Relaxed surfaces of BeSiN2 (P-42c)

Miller indices refer to the conventional cell with roughly a = 4.0 Å, c = 8.1 Å. A slab's termination, or an adsorbate's site, needn't be the most stable one. Unless it was free, the lattice is the bulk crystal's, which may come from another functional.

A (110) slab (16 Be, 32 N and 16 Si atoms), relaxed in r2SCAN+rVV10 with the first 32 atoms held:
64
Lattice="5.7141 0 0 0 8.1079 0 0 0 23.7399" pbc="T T F"
Be 0 0 9.732
Si 2.857 0 9.732
N 1.434 3.042 9.747
N 4.28 3.042 9.717
Be 0 4.054 9.732
Si 2.857 4.054 9.732
N 1.434 7.096 9.717
N 4.28 7.096 9.747
N 0.015 1.011 11.166
N 2.842 1.011 11.155
Si 1.429 2.027 11.16
Be 4.286 2.027 11.16
N 2.872 5.065 11.155
N 5.699 5.065 11.166
Be 1.429 6.081 11.16
Si 4.286 6.081 11.16
Si 0 0 12.589
Be 2.857 0 12.589
N 1.423 3.042 12.574
N 4.291 3.042 12.604
Si 0 4.054 12.589
Be 2.857 4.054 12.589
N 1.423 7.096 12.604
N 4.291 7.096 12.574
N 2.872 1.011 14.023
N 5.699 1.011 14.012
Be 1.429 2.027 14.018
Si 4.286 2.027 14.018
N 0.015 5.065 14.012
N 2.842 5.065 14.023
Si 1.429 6.081 14.018
Be 4.286 6.081 14.018
N 1.465 3.089 6.827
N 4.249 7.143 6.827
N 4.28 3.093 6.913
N 1.434 7.147 6.913
Si 0.048 3.846 7.088
Be 2.836 3.875 7.052
Be 2.878 7.929 7.052
Si 5.666 7.9 7.088
Be 1.446 2.023 8.207
Be 4.268 6.076 8.207
N 2.866 1.011 8.293
N 5.709 1.054 8.259
Si 4.267 2.028 8.267
N 0.005 5.107 8.259
N 2.848 5.065 8.293
Si 1.447 6.082 8.267
N 4.275 3.047 15.446
N 1.439 7.101 15.446
Si 2.855 -0.001 15.481
Be 5.712 0.001 15.535
N 1.423 3.078 15.502
Be 0.002 4.055 15.535
Si 2.859 4.053 15.481
N 4.291 7.132 15.502
Si 1.358 1.825 16.672
Be 4.288 1.846 16.687
Be 1.426 5.9 16.687
Si 4.357 5.879 16.672
N 2.835 1.055 16.846
N 2.879 5.109 16.846
N 5.658 1.067 16.909
N 0.056 5.121 16.909

A (110) slab (16 Be, 32 N and 16 Si atoms), relaxed in r2SCAN+rVV10:
64
Lattice="5.7141 0 0 0 8.1079 0 0 0 25.178" pbc="T T F"
N 4.249 7.165 6.799
N 1.434 7.187 6.91
Si 5.669 7.905 7.025
Be 2.877 7.885 7.066
N 0.019 1.361 7.812
Be 4.308 5.733 7.76
Si 1.382 5.951 8.146
N 2.843 5.049 8.237
N 2.868 1.072 8.261
N 5.695 5.063 8.252
Be 1.434 1.987 8.434
Si 4.309 1.965 8.444
Be 0.001 4.14 9.594
Si 2.853 4.117 9.64
N 1.44 3.049 9.719
N 4.291 3.077 9.683
N 1.441 7.111 9.679
N 4.298 7.222 9.841
Si 2.852 8.094 9.776
Be 0.04 7.929 9.991
N 2.871 5.079 11.122
Be 1.432 6.087 11.13
Si 4.278 6.108 11.141
N 0.027 1.039 11.17
N 2.834 1.058 11.162
Be 4.279 2.038 11.186
Si 1.434 2.074 11.17
N 5.696 5.1 11.153
Si 5.705 4.083 12.55
Be 2.858 0.028 12.616
Si 5.705 0.029 12.628
N 1.421 3.082 12.575
N 4.289 3.056 12.576
Be 2.858 4.082 12.562
N 1.421 7.136 12.603
N 4.289 7.11 12.602
N 5.696 1.046 14.025
Be 1.432 2.033 14.048
Si 4.278 2.054 14.037
N 0.027 5.093 14.008
N 2.834 5.112 14.016
Si 1.434 6.128 14.008
Be 4.279 6.092 13.992
N 2.871 1.025 14.056
Be 0.04 3.875 15.187
N 4.298 3.168 15.337
Si 2.852 4.04 15.402
Si 2.853 0.063 15.538
N 1.441 3.057 15.499
N 1.44 7.103 15.459
N 4.291 7.131 15.495
Be 0.001 0.086 15.584
Be 1.434 6.041 16.744
Si 4.309 6.019 16.734
N 2.843 0.995 16.941
N 5.695 1.009 16.926
N 2.868 5.126 16.917
Si 1.382 1.897 17.032
Be 4.308 1.679 17.418
N 0.019 5.415 17.366
Be 2.877 3.831 18.112
Si 5.669 3.851 18.153
N 1.434 3.133 18.268
N 4.249 3.111 18.379

A (102) slab (16 Be, 32 N and 16 Si atoms), relaxed in r2SCAN+rVV10 with the first 32 atoms held:
64
Lattice="4.0405 0 0 0 11.4472 0 0 0 23.7566" pbc="T T F"
N 1.003 0.045 9.722
Si 2.02 1.464 9.731
N 1.024 2.899 9.724
Si 2.02 4.326 9.731
N 1.024 5.754 9.737
Si 2.02 7.188 9.731
N 1.003 8.607 9.739
Be 2.02 10.05 9.731
N 3.037 7.201 11.15
Be 0 0.038 11.161
N 3.016 1.463 11.165
Be 0 2.9 11.161
N 3.016 4.337 11.158
Be 0 5.762 11.161
Si 0 8.624 11.161
N 3.037 10.046 11.173
N 1.024 0.046 12.586
Si 2.02 1.474 12.592
N 1.024 2.901 12.599
Si 2.02 4.336 12.592
N 1.003 5.755 12.601
Be 2.02 7.197 12.592
N 1.003 8.64 12.584
Si 2.02 10.059 12.592
Be 0 0.048 14.023
N 3.016 1.485 14.02
Be 0 2.91 14.023
N 3.037 4.349 14.012
Si 0 5.771 14.023
N 3.037 7.194 14.035
Be 0 8.633 14.023
N 3.016 10.058 14.027
N 1.029 2.848 6.808
N 1.056 5.739 6.792
N 1.085 8.594 6.794
N 1.043 0.034 6.884
Si 1.979 7.151 6.883
Be 1.835 1.498 7.045
Si 1.794 4.261 7.05
Si 1.829 10.034 7.097
Be 4.036 2.881 8.225
N 3.091 10.037 8.235
Si 0.004 0.06 8.279
N 3.027 1.45 8.281
N 3.03 4.327 8.266
Be 4.022 5.76 8.298
N 3.035 7.188 8.281
Be 4.035 8.581 8.303
N 1.014 5.78 15.448
N 1.042 0.045 15.467
Si 2.022 1.461 15.498
N 1.047 2.906 15.488
Si 2.03 7.205 15.523
N 1.043 8.637 15.45
Si 2.046 10.055 15.537
Be 2.01 4.373 15.569
Be 3.882 0.023 16.672
Si 3.841 2.971 16.669
Be 3.846 5.773 16.721
Be 3.86 8.646 16.681
N 3.1 1.479 16.836
N 3.132 7.207 16.802
N 3.134 10.076 16.812
N 3.081 4.378 16.916

A (111) slab (32 Be, 64 N and 32 Si atoms), relaxed in r2SCAN+rVV10 with the first 48 atoms held:
128
Lattice="9.0589 0 0 -3.6043 10.8449 0 0 0 24.4884" pbc="T T F"
N -0.434 4.366 10.239
N -2.236 9.789 10.239
Be 1.826 0.607 10.561
Si 0.925 3.318 10.561
Be 0.024 6.029 10.561
Si -0.877 8.741 10.561
N 6.807 2.278 10.892
N 5.912 4.96 10.902
N 5.005 7.701 10.892
N 4.11 10.382 10.902
Be 8.17 1.21 11.234
Si 7.269 3.921 11.234
Be 6.368 6.632 11.234
Si 5.467 9.344 11.234
N 5.006 0.153 11.558
N 4.092 2.871 11.586
N 3.204 5.575 11.558
N 2.29 8.294 11.586
Be 5.455 1.813 11.908
Si 4.554 4.524 11.908
Be 3.652 7.235 11.908
Si 2.751 9.946 11.908
N 2.275 0.772 12.249
N 1.386 3.456 12.239
N 0.472 6.194 12.249
N -0.416 8.878 12.239
Si 2.739 2.416 12.582
Be 1.838 5.127 12.582
Si 0.937 7.838 12.582
Be 0.036 10.549 12.582
N -0.434 1.356 12.933
N -1.329 4.08 12.905
N -2.236 6.778 12.933
N -3.131 9.503 12.905
Si 0.925 0.307 13.255
Be 0.024 3.019 13.255
Si -0.877 5.73 13.255
Be -1.778 8.441 13.255
N 5.912 1.949 13.597
N 5.005 4.69 13.586
N 4.11 7.372 13.597
N 3.203 10.112 13.586
Si 7.269 0.91 13.929
Be 6.368 3.622 13.929
Si 5.467 6.333 13.929
Be 4.566 9.044 13.929
N 3.204 2.565 14.252
N 1.402 7.987 14.252
N 4.142 1.415 6.917
N 2.339 6.838 6.917
Si 4.278 3.086 7.302
Si 2.476 8.508 7.302
Be 5.288 0.409 7.385
Be 3.486 5.831 7.385
N 1.408 1.945 7.591
N 0.557 4.658 7.62
N -0.394 7.368 7.591
N -1.245 10.081 7.62
Si 2.709 0.885 7.805
Si 0.907 6.307 7.805
Be 1.602 3.511 7.957
Be -0.2 8.933 7.957
N 7.73 2.495 8.195
Be -0.942 4.144 8.195
N 5.928 7.917 8.195
Be -2.744 9.566 8.195
N 6.88 5.239 8.377
N 5.078 10.662 8.377
Si 0.022 1.481 8.493
Si -1.78 6.903 8.493
N 5.905 0.444 8.889
N 5.038 3.173 8.855
N 4.103 5.867 8.889
N 3.236 8.595 8.855
Si 6.404 2.124 9.175
Be 5.493 4.813 9.18
Si 4.602 7.547 9.175
Be 3.691 10.235 9.18
N 3.201 1.044 9.552
N 2.3 3.776 9.567
N 1.399 6.466 9.552
N 0.498 9.199 9.567
Si 4.528 0.011 9.893
Be 3.637 2.687 9.896
Si 2.726 5.434 9.893
Be 1.835 8.109 9.896
N 0.482 1.675 10.229
N -1.32 7.097 10.229
Be 3.577 4.203 14.332
N 2.292 5.266 14.308
Be 1.775 9.626 14.332
N 0.49 10.689 14.308
Si 4.571 1.523 14.629
Si 2.769 6.946 14.629
N 1.412 0.434 14.974
N -0.39 5.856 14.974
N 0.432 3.154 15.148
N -1.37 8.577 15.148
Si 0.948 4.791 15.397
Si -0.854 10.214 15.397
Be 1.799 2.113 15.455
N 6.805 3.84 15.54
Be -0.003 7.536 15.455
N 5.003 9.263 15.54
N 7.77 1.016 15.564
Be 7.218 5.396 15.624
N 5.967 6.438 15.564
Be 5.416 10.818 15.624
Si 8.028 2.679 16.075
Si 6.226 8.102 16.075
N 5.031 1.695 16.292
N 3.229 7.118 16.292
Be 6.546 0.84 16.821
Si 5.74 3.235 16.818
Be 4.744 6.263 16.821
Si 3.938 8.658 16.818
N 2.47 2.317 17.005
N 1.615 5.022 16.97
N 0.668 7.739 17.005
N -0.187 10.445 16.97
Be 3.623 1.221 17.064
N 4.489 4.454 17.143
Be 1.821 6.643 17.064
N 2.687 9.876 17.143
Si 2.869 3.903 17.181
Si 1.067 9.326 17.181
N 7.113 2.413 17.555
N 5.311 7.836 17.555

A (101) slab (24 Be, 48 N and 24 Si atoms), relaxed in r2SCAN+rVV10:
96
Lattice="8.0809 0 0 0 9.0589 0 0 0 24.5689" pbc="T T F"
Be 0.224 0.503 7.151
Be 2.125 5.299 7.17
N 2.925 8.451 7.233
N 4.908 4.026 7.29
N 1.105 4.124 7.299
N 7.151 8.631 7.319
Be 3.864 7.398 7.879
Si 1.908 2.819 8.001
Si 5.789 2.82 7.95
Be 7.914 7.381 8.009
N 1.112 1.365 8.139
N 5.099 1.365 8.255
N 3.058 5.904 8.262
N 7.154 5.966 8.265
Si 6.071 0.012 8.544
Si 4.094 4.549 8.645
Si 8.054 4.605 8.617
Si 2.164 8.992 8.562
N 7.117 3.188 9.007
N 5.074 7.71 9.059
N 3.058 3.187 9.163
N 1.033 7.73 9.155
Si 6.077 6.363 9.531
Be 4.052 1.778 9.571
Be 8.023 1.812 9.595
Si 1.996 6.371 9.619
N 3.028 0.473 10.012
N 7.056 0.469 10.002
N 1.007 4.986 10.008
N 5.061 5.012 10.014
Be 2.002 3.661 10.533
Be 6.046 3.666 10.517
Be 4.058 8.177 10.458
Be 8.075 8.186 10.49
N 0.992 2.27 10.92
N 5.055 2.284 10.95
N 3.026 6.805 10.941
N 7.05 6.812 10.935
Si 2.022 0.913 11.357
Si 6.067 0.914 11.356
Be 4.05 5.459 11.384
Be 8.071 5.463 11.382
N 1.028 8.628 11.842
N 5.066 8.624 11.834
N 3.038 4.097 11.855
N 7.074 4.09 11.851
Si 4.039 2.743 12.286
Si 8.08 2.736 12.283
Si 2.023 7.272 12.294
Si 6.063 7.266 12.275
N 3.034 1.389 12.718
N 7.079 1.381 12.714
N 1.025 5.913 12.735
N 5.069 5.91 12.727
Be 0.01 0.019 13.185
Be 4.03 0.016 13.187
Si 2.027 4.565 13.213
Si 6.063 4.565 13.212
N 1.014 3.194 13.619
N 5.032 3.208 13.649
N 3.01 7.726 13.634
N 7.067 7.732 13.628
Be 6.042 1.818 14.036
Be 2.006 1.813 14.052
Be 0.017 6.361 14.111
Be 4.035 6.352 14.079
N 1.021 0.466 14.555
N 5.047 0.493 14.561
N 3.015 5.01 14.567
N 7.068 5.006 14.557
Be 0.012 3.701 14.997
Be 3.983 3.666 14.974
Si 2.037 8.174 15.037
Si 6.037 8.167 14.95
N 7.098 2.292 15.406
N 5.074 6.808 15.414
N 1.033 6.827 15.51
N 3.077 2.29 15.562
Si 0.054 0.929 15.924
Si 4.014 0.873 15.952
Si 2.031 5.467 16.025
Si 6.204 5.546 16.006
N 1.058 4.113 16.314
N 3.114 8.572 16.304
N 7.099 8.634 16.307
N 5.152 4.114 16.43
Si 1.748 2.659 16.619
Si 5.949 2.66 16.568
Be 3.873 7.156 16.56
Be 7.905 7.14 16.69
N 3.11 5.907 17.25
N 5.146 1.355 17.27
N 0.868 1.453 17.279
N 6.965 6.087 17.336
Be 6.165 0.18 17.399
Be 4.265 4.976 17.418
